Relaxed point defects in MgMoO4 (C2/m)

Each is one defect in a periodic cell, named by the atoms that it adds and removes. Nearby atoms may have rearranged, and its site needn't be the most stable one. Unless it was free, the lattice is the bulk crystal's, which may come from another functional.

One interstitial N atom (Mg16Mo16NO64, charge -2, atomic moments summing to 0.7 μB), loosely relaxed in r2SCAN:
97
Lattice="-8.2762 0 -6.6548 2.0125 -9.2765 -6.7479 -2.0125 -9.2765 6.7479" pbc="T T T"
O -6.474 -10.673 -11.374
O -6.443 -7.897 -11.425
Mg -4.902 -9.292 -11.04
Mo -7.237 -11.608 -10.041
O -6.011 -6.03 -9.424
O -5.953 -12.548 -9.335
O -5.483 -9.253 -9.092
Mo -5.3 -9.327 -7.342
O 0.662 -9.221 -7.05
O -4.47 -13.895 -6.879
O -4.483 -10.802 -6.935
O -4.576 -4.716 -6.878
Mg -8.207 -16.877 -6.771
O -4.392 -7.954 -6.828
Mg -3.093 -12.254 -6.665
Mg -8.246 -7.649 -6.69
O -6.839 -6.25 -6.743
Mg -3.271 -6.243 -6.667
O -1.798 -7.781 -6.607
Mg -8.188 -1.747 -6.647
O -6.968 -12.508 -6.514
O -1.806 -10.669 -6.522
O -6.901 -9.327 -6.427
O -6.901 -15.388 -6.333
O -6.855 -3.17 -6.274
Mo -0.94 -9.208 -6.134
Mo -6.078 -13.903 -5.978
Mo -6.459 -4.821 -5.72
N -8.01 -5.314 -4.78
O -3.357 -15.306 -4.645
O -3.295 -12.493 -4.638
O -8.412 -10.734 -4.633
O -8.456 -7.924 -4.62
O -3.178 -6.117 -4.627
O -3.214 -3.187 -4.602
O -0.781 -9.168 -4.38
Mg -1.784 -13.914 -4.285
Mg -6.922 -9.276 -4.27
Mg -1.764 -4.651 -4.308
O -5.918 -13.794 -4.232
O -0.209 -5.982 -4.156
O -0.224 -12.583 -4.07
O -5.333 -10.584 -4.061
O -5.522 -4.811 -4.129
O -5.334 -17.265 -4.037
O -5.443 -7.848 -4.038
O -5.393 -1.388 -4
Mo 1.004 -7.003 -3.442
Mo -9.116 -6.735 -3.41
Mo -4.127 -16.242 -3.311
Mo -4.155 -11.617 -3.305
Mo -4.179 -6.878 -3.33
Mo -4.11 -2.33 -3.297
O -2.822 -17.174 -2.634
O -8.091 -12.582 -2.552
O -2.894 -10.647 -2.6
O -3.004 -7.961 -2.623
O -2.913 -1.281 -2.596
O -2.444 -13.887 -2.368
Mg -1.384 -9.257 -2.431
O -2.356 -4.646 -2.357
O -7.427 -9.447 -2.325
O -7.964 -5.954 -2.316
Mg -6.406 -4.656 -2.312
Mg -6.589 -13.937 -2.168
O 0.204 -10.694 -2.076
O 0.159 -7.89 -2.108
O -4.979 -15.363 -2.002
O -5.016 -12.473 -1.977
O -4.894 -6.069 -1.874
O -4.891 -3.216 -1.928
Mo -2.19 -13.911 -0.628
Mo -7.3 -9.296 -0.583
Mo -2.159 -4.684 -0.613
O -1.385 -9.33 -0.287
O -1.276 -15.34 -0.247
O -1.338 -12.458 -0.202
O -6.478 -7.822 -0.178
O -1.353 -6.175 -0.247
O -1.259 -3.259 -0.194
Mg 0.007 -10.957 -0.023
O -6.441 -10.68 -0.013
Mg -5.34 -12.389 0.1
Mg -5.126 -6.335 0.096
O -3.851 -10.798 0.151
O -3.762 -13.931 0.303
O -8.911 -9.288 0.323
O -3.852 -7.92 0.348
O -3.742 -4.643 0.336
Mo -2.979 -9.393 0.656
O -2.75 -9.543 2.39
O -2.24 -12.579 2.667
O -2.319 -5.967 2.682
Mo -1.009 -11.572 3.367
Mg -3.252 -9.208 4.317
O -1.678 -7.774 4.562
O -1.813 -10.684 4.726

One interstitial N atom (Mg16Mo16NO64, charge +2, atomic moments summing to 0.8 μB), loosely relaxed in r2SCAN:
97
Lattice="-8.2762 0 -6.6548 2.0125 -9.2765 -6.7479 -2.0125 -9.2765 6.7479" pbc="T T T"
O -6.493 -10.637 -11.353
O -6.335 -7.784 -11.345
Mg -4.873 -9.286 -11.002
Mo -7.232 -11.613 -10.022
O -6.382 -5.732 -9.472
O -5.965 -12.572 -9.325
N -7.144 -4.65 -9.179
O -5.52 -9.257 -9.074
Mo -5.282 -9.275 -7.331
O 0.652 -9.245 -6.984
O -4.515 -4.652 -7.018
O -4.452 -13.928 -6.945
O -4.35 -10.682 -6.923
O -4.473 -7.806 -6.897
Mg -8.192 -16.868 -6.702
Mg -3.08 -12.252 -6.681
Mg -8.193 -10.99 -6.702
Mg -3.141 -6.306 -6.73
O -1.805 -7.874 -6.599
Mg -8.251 -7.604 -6.599
Mg -8.249 -1.703 -6.601
O -6.886 -15.377 -6.529
O -6.898 -12.493 -6.537
O -6.883 -9.309 -6.404
O -6.929 -6.096 -6.407
O -6.929 -3.211 -6.406
O -1.719 -10.684 -6.191
Mo -6.057 -13.93 -6.056
Mo -0.88 -9.194 -6.012
Mo -6.064 -4.654 -5.991
O -3.301 -15.32 -4.662
O -3.301 -12.539 -4.664
O -3.324 -6.109 -4.679
O -3.326 -3.198 -4.681
O -8.351 -10.795 -4.6
O -8.504 -7.943 -4.604
O -5.906 -13.925 -4.301
Mg -1.744 -13.929 -4.304
Mg -6.884 -9.294 -4.253
O -5.818 -4.654 -4.255
Mg -1.921 -4.653 -4.335
O -0.542 -8.818 -4.24
O -0.408 -6.068 -4.2
O -5.328 -17.238 -4.1
O -0.193 -12.594 -4.079
O -5.33 -10.622 -4.1
O -5.383 -7.949 -4
O -5.386 -1.357 -4
Mo 0.689 -7.209 -3.553
Mo -4.109 -16.253 -3.361
Mo -4.109 -11.606 -3.363
Mo -9.243 -6.969 -3.271
Mo -4.13 -6.976 -3.306
Mo -4.131 -2.33 -3.307
O -2.84 -17.223 -2.674
O -8.392 -12.849 -2.744
O -2.84 -10.635 -2.678
O -2.896 -7.964 -2.572
O -7.976 -6.012 -2.571
O -2.896 -1.342 -2.575
Mg -6.355 -13.929 -2.376
O -2.345 -13.93 -2.357
Mg -1.373 -9.308 -2.353
O -2.379 -4.656 -2.376
O -7.528 -9.315 -2.326
Mg -6.444 -4.653 -2.324
O 0.181 -10.681 -2.08
O -4.965 -15.377 -2.026
O -4.963 -12.482 -2.025
O 0.173 -7.826 -1.967
O -4.92 -6.076 -1.964
O -4.919 -3.231 -1.966
Mo -2.156 -13.928 -0.615
Mo -7.294 -9.306 -0.583
Mo -2.145 -4.653 -0.63
O -1.3 -15.374 -0.162
O -1.31 -12.475 -0.166
O -6.489 -10.778 -0.152
O -1.361 -9.335 -0.235
O -6.361 -7.901 -0.167
O -1.31 -6.105 -0.179
O -1.31 -3.2 -0.182
Mg -5.154 -12.275 0.017
O -3.823 -10.699 0.145
Mg -5.093 -6.329 0.068
O -3.781 -13.93 0.268
O -8.897 -9.274 0.343
O -3.735 -4.652 0.306
O -3.728 -7.891 0.555
Mo -2.894 -9.384 0.735
O -2.429 -12.512 2.541
O -2.558 -9.762 2.506
O -2.2 -5.983 2.672
Mo -1.328 -11.373 3.189
Mg -3.386 -9.274 4.394
O -1.833 -7.901 4.668
O -1.837 -10.759 4.778

One interstitial B atom (BMg16Mo16O64, charge +3), loosely relaxed in r2SCAN:
97
Lattice="-8.2762 0 -6.6548 2.0125 -9.2765 -6.7479 -2.0125 -9.2765 6.7479" pbc="T T T"
O -6.421 -10.757 -11.346
O -6.343 -7.825 -11.28
Mg -4.867 -9.304 -10.988
O -6.144 -12.759 -9.318
O -6.161 -5.901 -9.172
O -5.415 -9.28 -9.042
Mo -5.277 -9.326 -7.301
O -4.476 -13.899 -6.986
O 0.682 -9.195 -7.002
O -4.575 -4.652 -6.905
O -4.408 -10.749 -6.844
Mg -8.233 -7.676 -6.795
Mg -3.063 -12.234 -6.684
O -4.527 -7.847 -6.747
Mg -3.165 -6.337 -6.744
O -1.852 -7.834 -6.558
O -7.021 -3.278 -6.553
Mg -8.236 -16.845 -6.523
O -6.922 -15.308 -6.498
O -1.743 -10.708 -6.54
O -6.921 -9.395 -6.461
O -6.93 -12.439 -6.437
Mo -0.946 -9.237 -6.102
Mo -6.066 -13.881 -6.021
Mo -6.085 -4.568 -5.939
O -6.943 -6.218 -5.755
O -8.231 -7.93 -4.765
O -3.334 -15.325 -4.686
O -8.627 -10.72 -4.69
O -3.332 -12.467 -4.636
O -3.462 -6.097 -4.617
O -3.251 -3.251 -4.647
B -7.169 -6.946 -4.461
O -0.76 -9.222 -4.359
O -5.899 -13.91 -4.275
Mg -1.877 -13.88 -4.307
Mg -6.971 -9.572 -4.313
Mg -1.773 -4.67 -4.285
O -5.785 -4.25 -4.269
O -0.282 -12.61 -4.163
O -5.932 -7.672 -4.095
O -0.257 -6.044 -4.132
O -5.361 -1.38 -4.106
O -5.285 -17.262 -4.048
O -5.229 -10.45 -3.951
Mo 0.977 -11.68 -3.413
Mo -4.317 -7.012 -3.381
Mo 1.001 -6.948 -3.359
O -7.785 -6.2 -3.361
Mo -4.113 -2.318 -3.36
Mo -4.125 -16.209 -3.318
Mo -4.093 -11.585 -3.261
O -3.205 -8.143 -2.741
O -2.879 -1.278 -2.718
O -2.83 -17.131 -2.598
O -7.984 -12.483 -2.545
O -2.812 -10.715 -2.483
Mg -1.339 -9.332 -2.462
O -2.444 -14.003 -2.366
Mg -6.512 -13.899 -2.355
O -7.614 -9.4 -2.381
O -2.337 -4.741 -2.339
Mg -6.452 -4.487 -2.315
O 0.172 -10.745 -2.104
O 0.149 -7.906 -2.087
O -4.955 -6.02 -2.072
O -5.041 -15.348 -2.01
O -4.966 -12.474 -1.955
O -4.89 -3.177 -1.971
Mo -2.213 -13.978 -0.621
Mo -7.307 -9.291 -0.64
Mo -2.13 -4.66 -0.607
O -1.404 -9.234 -0.312
O -6.462 -7.801 -0.344
O -1.335 -15.394 -0.152
O -1.373 -12.515 -0.218
O -6.358 -10.668 -0.174
O -1.331 -3.169 -0.235
Mg -0.03 -11.027 -0.078
O -1.188 -6.065 -0.128
Mg -5.176 -6.27 0.047
Mg -0.031 -1.617 -0.014
Mg -5.043 -12.185 0.102
O -3.789 -7.817 0.225
O -3.814 -13.957 0.316
O -8.873 -9.295 0.335
O -3.743 -4.681 0.294
O -3.708 -10.598 0.689
Mo -2.833 -9.125 0.784
O -2.383 -8.675 2.552
O -2.312 -5.961 2.734
O -2.226 -12.662 2.763
Mo -1.214 -7.143 3.242
Mo -1.025 -11.602 3.401
Mg -3.43 -9.269 4.414
O -1.897 -10.624 4.655
O -1.626 -7.599 4.847

One interstitial B atom (BMg16Mo16O64, charge +1, atomic moments summing to 1.8 μB), loosely relaxed in r2SCAN:
97
Lattice="-8.2762 0 -6.6548 2.0125 -9.2765 -6.7479 -2.0125 -9.2765 6.7479" pbc="T T T"
O -6.428 -10.694 -11.476
O -6.408 -7.871 -11.314
Mg -4.879 -9.275 -11.062
Mo -7.087 -11.283 -9.933
O -6.343 -13.1 -9.63
O -6.052 -5.919 -9.356
O -5.648 -9.851 -9.17
Mo -5.361 -9.399 -7.417
O -4.542 -7.886 -7.274
O -4.485 -13.897 -6.966
O 0.615 -9.266 -6.995
O -4.503 -4.627 -6.996
O -4.414 -10.685 -6.781
Mg -3.177 -6.324 -6.762
Mg -3.111 -12.259 -6.705
O -6.927 -12.428 -6.627
Mg -8.279 -7.577 -6.634
O -6.974 -15.324 -6.516
O -1.766 -10.774 -6.482
O -1.917 -7.897 -6.51
O -6.935 -6.062 -6.492
O -6.953 -3.174 -6.5
O -6.882 -9.339 -6.439
Mo -6.111 -13.877 -6.094
Mo -0.973 -9.289 -6.069
Mo -6.092 -4.614 -6.06
O -3.296 -15.322 -4.659
O -3.314 -12.459 -4.658
O -8.339 -7.855 -4.662
O -3.329 -6.054 -4.722
O -3.313 -3.206 -4.699
O -8.452 -10.701 -4.619
Mg -1.804 -4.638 -4.351
O -5.946 -13.833 -4.35
Mg -1.855 -13.831 -4.321
Mg -6.906 -9.276 -4.316
O -0.718 -9.257 -4.325
O -5.864 -4.598 -4.315
O -0.299 -6.014 -4.084
O -5.329 -1.308 -4.125
O -5.418 -17.189 -4.021
O -0.089 -12.69 -3.993
O -5.441 -10.625 -4.027
O -5.312 -7.967 -4.039
B 0.782 -13.687 -3.57
Mo 0.995 -6.934 -3.382
Mo -4.136 -2.32 -3.365
Mo -4.142 -16.221 -3.336
Mo -4.159 -11.565 -3.333
Mo -4.087 -6.944 -3.349
Mo -8.845 -7.268 -2.978
O -2.935 -17.223 -2.602
O -8.054 -12.545 -2.576
O -2.942 -10.557 -2.619
O -2.811 -7.882 -2.641
O -2.905 -1.35 -2.629
O -2.312 -13.965 -2.381
Mg -6.502 -13.878 -2.388
Mg -1.36 -9.245 -2.39
O -7.671 -9.043 -2.396
O -7.551 -6.286 -2.352
Mg -6.396 -4.68 -2.374
O -2.415 -4.584 -2.413
O -4.957 -15.289 -2.035
O -4.936 -12.507 -2.018
O 0.059 -10.695 -2.029
O 0.293 -7.892 -2.024
O -4.847 -6.033 -1.993
O -5.035 -3.162 -2.022
Mo -2.194 -4.627 -0.67
Mo -2.186 -13.942 -0.623
Mo -7.348 -9.243 -0.625
O -6.529 -10.739 -0.358
O -1.338 -12.503 -0.158
O -1.373 -9.263 -0.245
O -1.327 -6.064 -0.246
O -1.326 -3.201 -0.215
O -1.37 -15.383 -0.113
O -6.422 -7.888 -0.1
Mg -0.017 -1.671 -0.073
Mg -0.037 -16.877 0.025
Mg -5.147 -12.24 0.008
Mg -0.067 -10.956 0.018
Mg -5.132 -6.293 0.041
O -3.881 -10.661 0.196
O -3.796 -13.919 0.259
O -8.908 -9.246 0.325
O -3.783 -7.774 0.272
O -3.762 -4.622 0.322
Mo -2.974 -9.256 0.672
O -2.773 -9.33 2.409
O -2.259 -12.594 2.638
O -1.597 -5.691 3.01
Mo -1.03 -11.594 3.348
Mg -3.378 -9.259 4.342
O -1.831 -10.67 4.678
O -1.917 -7.852 4.738

One interstitial B atom (BMg16Mo16O64, charge -1, atomic moments summing to 1.8 μB), loosely relaxed in r2SCAN:
97
Lattice="-8.2762 0 -6.6548 2.0125 -9.2765 -6.7479 -2.0125 -9.2765 6.7479" pbc="T T T"
O -6.412 -10.706 -11.354
O -6.508 -7.873 -11.342
Mg -4.92 -9.264 -11.043
Mo -7.231 -11.617 -10.033
O -5.991 -12.611 -9.324
O -6.026 -6.017 -9.3
O -5.498 -9.299 -9.092
Mo -5.285 -9.323 -7.351
O 0.593 -9.331 -6.973
O -4.554 -4.643 -6.991
O -4.484 -13.928 -6.93
O -4.481 -10.797 -6.913
O -4.414 -7.888 -6.906
Mg -3.063 -12.337 -6.678
Mg -3.133 -6.299 -6.715
Mg -8.244 -1.616 -6.658
O -1.891 -10.705 -6.556
O -6.989 -15.367 -6.488
O -6.951 -12.48 -6.472
O -1.789 -7.809 -6.484
O -7.015 -6.103 -6.547
O -6.903 -9.266 -6.417
O -6.98 -3.198 -6.435
Mo -0.997 -9.303 -6.07
Mo -6.102 -13.937 -6.05
Mo -6.147 -4.671 -6.049
O -8.718 -7.608 -4.728
O -3.299 -6.059 -4.694
O -3.389 -3.218 -4.73
O -3.272 -15.378 -4.615
O -3.271 -12.551 -4.634
O -8.403 -10.665 -4.628
Mg -6.786 -9.347 -4.357
O -5.899 -13.956 -4.305
Mg -1.658 -14.036 -4.282
O -0.788 -9.363 -4.326
O -5.931 -4.716 -4.301
Mg -1.821 -4.609 -4.341
O -5.448 -17.162 -4.094
O -0.184 -12.61 -4.096
O -5.298 -10.631 -4.071
O -5.363 -7.899 -4.083
O -0.219 -5.915 -4.115
O -5.375 -1.309 -4.04
Mo 0.969 -6.939 -3.376
Mo -4.175 -16.256 -3.332
Mo -4.097 -11.655 -3.324
Mo -4.105 -6.939 -3.338
Mo -4.145 -2.332 -3.347
O -8.09 -12.618 -2.657
Mo -8.888 -7.351 -2.721
O -3.015 -17.327 -2.609
O -2.86 -10.698 -2.565
O -7.587 -8.895 -2.605
O -2.904 -7.987 -2.636
O -2.843 -1.428 -2.638
Mg -6.52 -13.937 -2.374
O -2.338 -13.933 -2.358
Mg -1.363 -9.331 -2.403
O -7.851 -6.027 -2.375
O -2.322 -4.832 -2.41
Mg -6.416 -4.63 -2.329
O 0.087 -7.85 -2.077
O -4.98 -15.342 -1.999
O -5 -12.533 -2.029
O 0.214 -10.718 -2.043
O -4.925 -6.069 -1.987
O -4.949 -3.234 -2.003
Mo -7.449 -9.033 -0.716
Mo -2.109 -4.568 -0.655
Mo -2.205 -13.885 -0.603
O -6.716 -10.64 -0.533
O -1.402 -9.347 -0.267
O -1.356 -3.036 -0.27
O -1.36 -12.43 -0.155
O -6.456 -7.732 -0.181
O -1.367 -15.309 -0.086
Mg 0.024 -7.688 -0.098
Mg -5.343 -12.169 -0.041
Mg 0.002 -10.959 -0.013
Mg -0.102 -16.883 0.06
Mg -5.055 -6.268 0.072
O -3.965 -10.729 0.185
O -3.819 -13.893 0.265
O -3.825 -7.884 0.321
O -1.457 -6.244 0.305
O -8.973 -9.181 0.36
O -3.737 -4.696 0.377
Mo -3.002 -9.366 0.669
B -1.391 -6.568 1.637
O -2.767 -9.459 2.411
O -2.334 -12.487 2.636
O -2.056 -6.082 2.701
Mo -1.026 -11.568 3.327
Mg -3.41 -9.311 4.359
O -1.711 -10.623 4.705
O -2.118 -7.834 4.817

One interstitial B atom (BMg16Mo16O64, atomic moments summing to 0.9 μB), loosely relaxed in r2SCAN:
97
Lattice="-8.2762 0 -6.6548 2.0125 -9.2765 -6.7479 -2.0125 -9.2765 6.7479" pbc="T T T"
O -6.317 -10.74 -11.471
O -6.433 -7.865 -11.344
Mg -4.886 -9.269 -11.072
Mo -7.049 -11.241 -9.905
O -6.344 -13.133 -9.6
O -6.052 -5.947 -9.359
O -5.703 -9.658 -9.207
Mo -5.376 -9.382 -7.44
O -4.537 -7.871 -7.233
O -4.49 -13.903 -6.967
O 0.611 -9.288 -6.987
O -4.498 -4.638 -7
O -4.489 -10.77 -6.911
Mg -3.185 -6.343 -6.762
Mg -3.135 -12.257 -6.72
Mg -8.275 -7.597 -6.619
O -6.96 -15.362 -6.521
O -6.962 -12.477 -6.547
O -1.886 -7.881 -6.515
O -6.931 -6.078 -6.494
O -6.948 -3.197 -6.542
O -1.815 -10.752 -6.444
O -6.906 -9.325 -6.418
Mo -6.108 -13.914 -6.079
Mo -0.971 -9.286 -6.054
Mo -6.092 -4.627 -6.069
O -3.269 -15.314 -4.657
O -3.325 -12.466 -4.666
O -8.352 -7.859 -4.655
O -3.319 -6.059 -4.719
O -3.309 -3.201 -4.702
O -8.464 -10.704 -4.613
Mg -1.805 -4.64 -4.357
O -5.918 -13.901 -4.332
Mg -1.808 -13.804 -4.315
Mg -6.909 -9.257 -4.335
O -0.713 -9.215 -4.317
O -5.866 -4.591 -4.325
O -5.413 -17.162 -4.058
O -0.286 -6.001 -4.096
O -5.298 -1.275 -4.1
O -0.086 -12.697 -3.98
O -5.431 -10.62 -4.047
O -5.309 -7.96 -4.019
B 0.785 -13.682 -3.544
Mo 0.983 -6.95 -3.388
Mo -4.123 -2.316 -3.357
Mo -4.137 -16.213 -3.349
Mo -4.16 -11.569 -3.342
Mo -4.08 -6.94 -3.337
Mo -8.846 -7.268 -2.96
O -2.945 -17.241 -2.624
O -8.046 -12.567 -2.592
O -2.94 -10.564 -2.629
O -2.814 -7.891 -2.625
O -2.881 -1.372 -2.599
Mg -6.501 -13.904 -2.386
O -2.333 -13.939 -2.382
Mg -1.344 -9.267 -2.377
O -7.663 -9.066 -2.409
O -7.522 -6.309 -2.362
Mg -6.453 -4.65 -2.389
O -2.398 -4.605 -2.414
O -4.946 -15.298 -2.03
O -4.953 -12.502 -2.026
O 0.079 -10.687 -1.986
O 0.238 -7.863 -2.025
O -4.843 -6.016 -1.996
O -5.019 -3.178 -2.035
Mo -2.188 -4.624 -0.666
Mo -2.187 -13.919 -0.627
Mo -7.345 -9.236 -0.635
O -6.547 -10.744 -0.349
O -1.352 -12.474 -0.16
O -1.392 -9.262 -0.234
O -1.32 -6.055 -0.224
O -1.327 -3.191 -0.229
O -1.359 -15.358 -0.129
O -6.406 -7.882 -0.122
Mg -0.047 -16.882 0.011
Mg -5.159 -12.239 0.003
Mg -0.034 -10.941 0.017
Mg -5.13 -6.279 0.034
Mg 0 -1.674 -0.047
O -3.903 -10.653 0.182
O -3.796 -13.909 0.258
O -8.903 -9.229 0.313
O -3.785 -7.764 0.281
O -3.762 -4.61 0.314
Mo -2.987 -9.256 0.675
O -2.795 -9.349 2.412
O -2.266 -12.592 2.639
O -1.601 -5.698 3.026
Mo -1.027 -11.604 3.35
Mg -3.373 -9.267 4.351
O -1.821 -10.683 4.686
O -1.937 -7.866 4.744

One interstitial B atom (BMg16Mo16O64, charge +2, atomic moments summing to 0.9 μB), loosely relaxed in r2SCAN:
97
Lattice="-8.2762 0 -6.6548 2.0125 -9.2765 -6.7479 -2.0125 -9.2765 6.7479" pbc="T T T"
O -6.434 -10.709 -11.486
O -6.391 -7.878 -11.315
Mg -4.856 -9.261 -11.057
Mo -7.105 -11.255 -9.946
O -6.352 -13.083 -9.628
O -6.056 -5.927 -9.346
O -5.667 -9.854 -9.174
Mo -5.371 -9.399 -7.417
O -4.527 -7.903 -7.284
O -4.492 -13.893 -6.972
O 0.635 -9.256 -7.013
O -4.508 -4.643 -6.983
O -4.432 -10.686 -6.778
Mg -3.165 -6.331 -6.754
Mg -3.112 -12.248 -6.714
O -6.93 -12.421 -6.604
O -6.971 -15.317 -6.513
O -1.762 -10.764 -6.507
O -1.896 -7.898 -6.456
O -6.942 -6.093 -6.481
O -6.956 -3.2 -6.505
O -6.891 -9.315 -6.428
Mo -6.111 -13.87 -6.08
Mo -0.949 -9.3 -6.067
Mo -6.099 -4.638 -6.056
O -3.295 -15.318 -4.659
O -3.334 -12.439 -4.67
O -3.342 -6.054 -4.716
O -3.323 -3.223 -4.692
O -8.444 -10.679 -4.607
O -8.4 -7.842 -4.644
O -5.943 -13.841 -4.338
Mg -1.911 -13.804 -4.338
Mg -6.878 -9.311 -4.308
O -0.668 -9.33 -4.321
O -5.904 -4.628 -4.304
Mg -1.801 -4.648 -4.346
O -5.368 -7.935 -4.067
O -0.28 -6.016 -4.108
O -5.339 -1.316 -4.146
O -5.389 -17.201 -4.005
O -0.107 -12.686 -4.002
O -5.417 -10.605 -3.985
B 0.784 -13.647 -3.577
Mo -4.118 -6.949 -3.362
Mo 1.002 -6.938 -3.391
Mo -4.14 -2.311 -3.375
Mo -4.123 -16.22 -3.323
Mo -4.146 -11.571 -3.309
Mo -8.858 -7.214 -3.049
O -2.856 -7.916 -2.669
O -2.902 -1.34 -2.651
O -2.896 -17.2 -2.587
O -8.054 -12.55 -2.577
O -2.914 -10.591 -2.585
O -2.312 -13.951 -2.392
Mg -6.499 -13.889 -2.377
Mg -1.375 -9.244 -2.399
O -7.673 -8.976 -2.406
Mg -6.376 -4.663 -2.354
O -2.399 -4.633 -2.399
O -7.629 -6.291 -2.302
O -4.946 -15.296 -2.025
O -4.933 -12.52 -2.006
O 0.06 -10.702 -2.025
O 0.272 -7.9 -2.048
O -4.883 -6.047 -1.997
O -5.027 -3.156 -2.027
Mo -2.19 -4.639 -0.657
Mo -2.187 -13.944 -0.632
Mo -7.343 -9.243 -0.634
O -6.513 -10.731 -0.395
O -1.36 -15.39 -0.15
O -1.339 -12.508 -0.156
O -1.373 -9.257 -0.241
O -1.33 -6.073 -0.188
O -1.327 -3.205 -0.22
O -6.429 -7.89 -0.093
Mg -0.008 -1.685 -0.09
Mg -0.027 -16.869 0.049
Mg -5.142 -12.252 0.018
Mg -0.079 -10.962 0.036
Mg -0.002 -7.591 -0.041
Mg -5.133 -6.289 0.045
O -3.881 -10.669 0.235
O -3.791 -7.777 0.244
O -3.791 -13.93 0.263
O -8.895 -9.251 0.319
O -3.768 -4.617 0.319
Mo -2.98 -9.248 0.671
O -2.758 -9.261 2.412
O -2.261 -12.585 2.639
O -1.565 -5.68 2.997
Mo -1.025 -11.597 3.348
Mg -3.383 -9.272 4.336
O -1.813 -10.652 4.672
O -1.833 -7.827 4.717
